Relaxed crystal structures

Th3Ir3O11 (Pn-3), relaxed in r2SCAN:
{"group": "Pn-3", "origin": 2, "cell": {"a": 9.352}, "sites": [["Th", "8e", 0.3903, 0.3903, 0.3903], ["Th", "4b", 0, 0, 0], ["Ir", "12g", 0.4066, 0.75, 0.25], ["O", "8e", 0.1473, 0.1473, 0.1473], ["O", "12f", 0.5951, 0.25, 0.25], ["O", "24h", 0.574, 0.2538, 0.5346]]}

La2Ir2O7 (Pnnm), relaxed in r2SCAN:
{"group": "Pnnm", "cell": {"a": 5.983, "b": 12.145, "c": 4.016}, "sites": [["La", "4g", 0.4083, 0.3534, 0], ["Ir", "4g", 0.3173, 0.0512, 0], ["O", "2a", 0, 0, 0], ["O", "4g", 0.6227, 0.1151, 0], ["O", "4g", 0.1682, 0.1959, 0], ["O", "4g", 0.7612, 0.4598, 0]]}
